Relaxed structures: Fd-3m LaRu2(100) on P63mc ZnO(11-20)

1 cell of LaRu2(100) on 1 of ZnO(11-20), with [01-1] along [0001]; the film is strained by +3.4% and −3.9% in the plane and +1.0% along its normal. The learned potential PET-MAD placed the film on the substrate, for up to three pairs of terminations. DFT then relaxed up to 6 Å on each side of the interface, with the rest of the substrate held and the rest of the film rigid, and the same atoms of each slab alone.

The interface (7 La, 28 O, 14 Ru and 28 Zn atoms), relaxed in r2SCAN+rVV10:
77
Lattice="5.2019 0 0 0 5.5981 0 0 0 50.4" pbc="T T F"
O 3.242 0.98 7.573
O 0.642 4.628 7.576
Zn 5.065 0.711 7.819
Zn 2.465 4.895 7.821
Zn 2.601 1.911 9.144
Zn 0 3.692 9.142
O 0.631 1.843 9.195
O 3.232 3.761 9.194
O 3.218 0.95 10.791
Zn 5.193 0.916 10.825
O 0.618 4.651 10.792
Zn 2.592 4.683 10.826
O 0.627 1.866 12.414
Zn 2.603 1.866 12.414
Zn 0.002 3.732 12.414
O 3.228 3.732 12.414
Zn 0.002 0.933 14.03
O 3.228 0.933 14.03
O 0.627 4.665 14.03
Zn 2.603 4.665 14.03
O 0.627 1.866 15.646
Zn 2.603 1.866 15.646
Zn 0.002 3.732 15.646
O 3.228 3.732 15.646
Zn 0.002 0.933 17.262
O 3.228 0.933 17.262
O 0.627 4.665 17.262
Zn 2.603 4.665 17.262
O 0.627 1.866 18.878
Zn 2.603 1.866 18.878
Zn 0.002 3.732 18.878
O 3.228 3.732 18.878
Zn 0.002 0.933 20.494
O 3.228 0.933 20.494
O 0.627 4.665 20.494
Zn 2.603 4.665 20.494
O 0.627 1.866 22.11
Zn 2.603 1.866 22.11
Zn 0.002 3.732 22.11
O 3.228 3.732 22.11
O 3.215 0.941 23.746
Zn 5.188 0.937 23.71
O 0.62 4.679 23.712
Zn 2.591 4.674 23.708
O 0.624 1.895 25.301
O 3.22 3.721 25.305
Zn 5.188 3.75 25.324
Zn 2.595 1.861 25.384
Zn 5.187 0.989 26.893
Zn 2.582 4.645 26.903
O 0.619 4.727 26.903
O 3.217 0.911 27.012
O 0.735 2.106 28.386
O 3.265 3.614 28.42
Zn 0.009 3.989 28.653
Zn 2.808 1.702 28.796
Ru 0.224 0.81 29.753
La 2.648 4.384 30.454
Ru 3.889 1.476 31.426
Ru 1.51 1.433 31.662
La 5.168 4.209 32.578
Ru 2.539 0.092 33.51
Ru 2.57 2.967 33.502
La 5.125 1.498 34.501
Ru 1.355 4.312 35.395
Ru 3.919 4.355 35.53
La 2.522 1.533 36.454
Ru 5.135 0.112 37.391
Ru 5.169 2.934 37.38
La 2.533 4.329 38.367
Ru 4.021 1.521 39.283
Ru 1.256 1.542 39.381
La 5.126 4.329 40.441
Ru 2.599 0.297 41.252
Ru 2.592 2.753 41.256
La 5.166 1.527 42.491
Ru 1.727 4.322 42.77

The strained slab of Fd-3m LaRu2(100) alone (7 La and 14 Ru atoms), relaxed in r2SCAN+rVV10:
21
Lattice="5.2019 0 0 0 5.5981 0 0 0 25.92" pbc="T T F"
Ru 0.059 0.373 6.559
La 2.622 4.221 6.888
Ru 1.488 1.429 8.129
Ru 3.812 1.452 8.082
La 5.19 4.188 9.029
Ru 2.582 2.967 9.999
Ru 2.576 5.533 9.961
La 5.157 1.46 11.006
Ru 1.344 4.26 11.941
Ru 3.908 4.303 12.075
La 2.511 1.481 12.999
Ru 5.124 0.06 13.936
Ru 5.158 2.882 13.925
La 2.522 4.277 14.912
Ru 4.01 1.469 15.828
Ru 1.245 1.49 15.926
La 5.115 4.277 16.986
Ru 2.588 0.245 17.797
Ru 2.582 2.701 17.801
La 5.155 1.475 19.036
Ru 1.716 4.271 19.315

The interface (7 La, 28 O, 14 Ru and 28 Zn atoms), relaxed in r2SCAN+rVV10:
77
Lattice="5.2019 0 0 0 5.5981 0 0 0 48" pbc="T T F"
O 3.242 0.98 6.756
O 0.642 4.628 6.758
Zn 5.065 0.711 7.001
Zn 2.465 4.895 7.004
Zn 2.601 1.911 8.326
Zn 0 3.692 8.325
O 0.631 1.843 8.377
O 3.232 3.761 8.376
O 3.218 0.95 9.974
Zn 5.193 0.916 10.007
O 0.618 4.651 9.974
Zn 2.592 4.683 10.009
O 0.627 1.866 11.596
Zn 2.603 1.866 11.596
Zn 0.002 3.732 11.596
O 3.228 3.732 11.596
Zn 0.002 0.933 13.212
O 3.228 0.933 13.212
O 0.627 4.665 13.212
Zn 2.603 4.665 13.212
O 0.627 1.866 14.828
Zn 2.603 1.866 14.828
Zn 0.002 3.732 14.828
O 3.228 3.732 14.828
Zn 0.002 0.933 16.444
O 3.228 0.933 16.444
O 0.627 4.665 16.444
Zn 2.603 4.665 16.444
O 0.627 1.866 18.06
Zn 2.603 1.866 18.06
Zn 0.002 3.732 18.06
O 3.228 3.732 18.06
Zn 0.002 0.933 19.677
O 3.228 0.933 19.677
O 0.627 4.665 19.677
Zn 2.603 4.665 19.677
O 0.627 1.866 21.293
Zn 2.603 1.866 21.293
Zn 0.002 3.732 21.293
O 3.228 3.732 21.293
Zn 2.571 4.716 22.819
Zn 5.193 0.938 22.917
O 3.215 0.965 22.934
O 0.606 4.657 22.943
O 3.237 3.762 24.398
Zn 2.57 1.93 24.527
O 0.597 1.814 24.587
Zn 5.197 3.696 24.563
Zn 2.539 4.856 25.803
Zn 5.149 0.837 26.196
O 3.198 1.083 26.205
O 0.632 4.555 26.254
O 3.271 4.029 27.389
O 0.792 1.493 27.839
Zn 2.651 2.253 27.802
Zn 5.064 3.469 27.874
La 2.052 5.278 28.886
Ru 0.757 2.496 30.032
Ru 3.499 2.31 30.259
La 4.771 5.196 31.119
Ru 2.058 3.826 31.864
Ru 2.287 0.917 31.952
La 4.84 2.378 33.066
Ru 0.895 5.182 34.001
Ru 3.412 5.17 33.954
La 2.252 2.389 34.943
Ru 4.841 0.969 35.879
Ru 4.807 3.791 35.868
La 2.221 5.182 36.89
Ru 0.764 2.373 37.834
Ru 3.536 2.392 37.9
La 4.789 5.183 38.784
Ru 2.187 1.165 39.839
Ru 2.193 3.597 39.841
La 4.84 2.384 41.257
Ru 0.706 5.182 41.319
Ru 3.396 5.178 41.315

The strained slab of Fd-3m LaRu2(100) alone (7 La and 14 Ru atoms), relaxed in r2SCAN+rVV10:
21
Lattice="5.2019 0 0 0 5.5981 0 0 0 25.6" pbc="T T F"
La 2.221 3.86 6.44
Ru 0.868 2.195 7.814
Ru 3.568 2.196 7.824
La 4.839 5.093 8.652
Ru 2.234 0.755 9.537
Ru 2.249 3.75 9.603
La 4.845 2.295 10.636
Ru 0.951 5.118 11.633
Ru 3.451 5.111 11.606
La 2.255 2.318 12.569
Ru 4.844 0.897 13.506
Ru 4.81 3.719 13.495
La 2.224 5.11 14.517
Ru 0.767 2.301 15.461
Ru 3.538 2.32 15.526
La 4.791 5.111 16.41
Ru 2.189 1.093 17.465
Ru 2.195 3.526 17.468
La 4.843 2.312 18.883
Ru 0.708 5.11 18.945
Ru 3.399 5.106 18.942

The interface (7 La, 28 O, 14 Ru and 28 Zn atoms), relaxed in r2SCAN+rVV10:
77
Lattice="5.2019 0 0 0 5.5981 0 0 0 50.4" pbc="T T F"
O 3.242 0.98 7.497
O 0.642 4.628 7.5
Zn 5.065 0.711 7.743
Zn 2.465 4.895 7.745
O 0.631 1.843 9.119
Zn 2.601 1.911 9.068
Zn 0 3.692 9.066
O 3.232 3.761 9.118
O 3.218 0.95 10.715
Zn 5.193 0.916 10.749
O 0.618 4.651 10.716
Zn 2.592 4.683 10.75
O 0.627 1.866 12.338
Zn 2.603 1.866 12.338
Zn 0.002 3.732 12.338
O 3.228 3.732 12.338
Zn 0.002 0.933 13.954
O 3.228 0.933 13.954
O 0.627 4.665 13.954
Zn 2.603 4.665 13.954
O 0.627 1.866 15.57
Zn 2.603 1.866 15.57
Zn 0.002 3.732 15.57
O 3.228 3.732 15.57
Zn 0.002 0.933 17.186
O 3.228 0.933 17.186
O 0.627 4.665 17.186
Zn 2.603 4.665 17.186
O 0.627 1.866 18.802
Zn 2.603 1.866 18.802
Zn 0.002 3.732 18.802
O 3.228 3.732 18.802
Zn 0.002 0.933 20.418
O 3.228 0.933 20.418
O 0.627 4.665 20.418
Zn 2.603 4.665 20.418
O 0.627 1.866 22.034
Zn 2.603 1.866 22.034
Zn 0.002 3.732 22.034
O 3.228 3.732 22.034
Zn 5.189 0.925 23.629
O 0.62 4.666 23.638
Zn 2.591 4.675 23.632
O 3.214 0.944 23.671
O 0.61 1.852 25.244
Zn 5.177 3.706 25.222
Zn 2.58 1.889 25.276
O 3.209 3.75 25.257
Zn 5.16 0.906 26.834
O 0.625 4.655 26.808
Zn 2.585 4.739 26.835
O 3.19 0.992 26.951
O 0.595 1.795 28.423
O 3.281 3.748 28.369
Zn 2.501 1.974 28.508
Zn 0.163 3.795 28.475
Ru 3.505 3.962 30.361
La 5.178 1.207 30.648
Ru 0.767 4.096 30.89
Ru 2.485 2.412 32.003
Ru 2.506 5.563 32.032
La 4.968 3.955 33.292
Ru 3.803 1.154 34.02
Ru 1.028 1.178 34.059
La 2.399 3.979 35.095
Ru 5.045 2.565 36.091
Ru 5.011 5.387 36.08
La 2.452 1.179 37.062
Ru 1.042 3.986 37.953
Ru 3.648 3.997 38.047
La 5.043 1.202 38.972
Ru 2.418 2.584 39.961
Ru 2.4 5.223 40.1
La 5 4.029 40.956
Ru 3.719 1.113 41.737
Ru 0.996 1.142 41.789
La 2.356 3.002 42.965

The strained slab of Fd-3m LaRu2(100) alone (7 La and 14 Ru atoms), relaxed in r2SCAN+rVV10:
21
Lattice="5.2019 0 0 0 5.5981 0 0 0 25.6" pbc="T T F"
La 4.982 1.17 6.574
Ru 1.053 3.963 6.641
Ru 3.762 3.98 6.639
Ru 2.387 2.363 8.081
Ru 2.387 5.576 8.082
La 4.996 3.961 9.19
Ru 3.777 1.167 10.03
Ru 0.965 1.163 10.055
La 2.409 3.971 11.089
Ru 5.036 2.562 12.077
Ru 5.002 5.384 12.066
La 2.442 1.176 13.048
Ru 1.033 3.983 13.939
Ru 3.638 3.994 14.034
La 5.034 1.199 14.959
Ru 2.409 2.581 15.947
Ru 2.391 5.22 16.087
La 4.99 4.025 16.942
Ru 3.71 1.11 17.723
Ru 0.987 1.139 17.776
La 2.347 2.999 18.951
